Relaxed crystal structures

Cs2SiTe3 (C2/m), relaxed in r2SCAN:
{"group": "C2/m", "cell": {"a": 13.292, "b": 8.321, "c": 10.471, "beta": 85.94}, "sites": [["Cs", "4i", 0.3722, 0, 0.8818], ["Cs", "4i", 0.842, 0, 0.578], ["Si", "4i", 0.0613, 0, 0.8437], ["Te", "8j", 0.1032, 0.2527, 0.7306], ["Te", "4i", 0.1258, 0, 0.0713]]}

Cs2Te4O9 (R3m), relaxed in r2SCAN:
{"group": "R3m", "cell": {"a": 7.281, "c": 20.03}, "sites": [["Cs", "3a", 0, 0, 0.375], ["Cs", "3a", 0, 0, 0.6337], ["Te", "3a", 0, 0, 0.9909], ["Te", "9b", 0.164, 0.836, 0.8337], ["O", "9b", 0.1313, 0.8687, 0.9423], ["O", "9b", 0.8547, 0.1453, 0.8354], ["O", "9b", 0.1662, 0.8338, 0.7415]]}
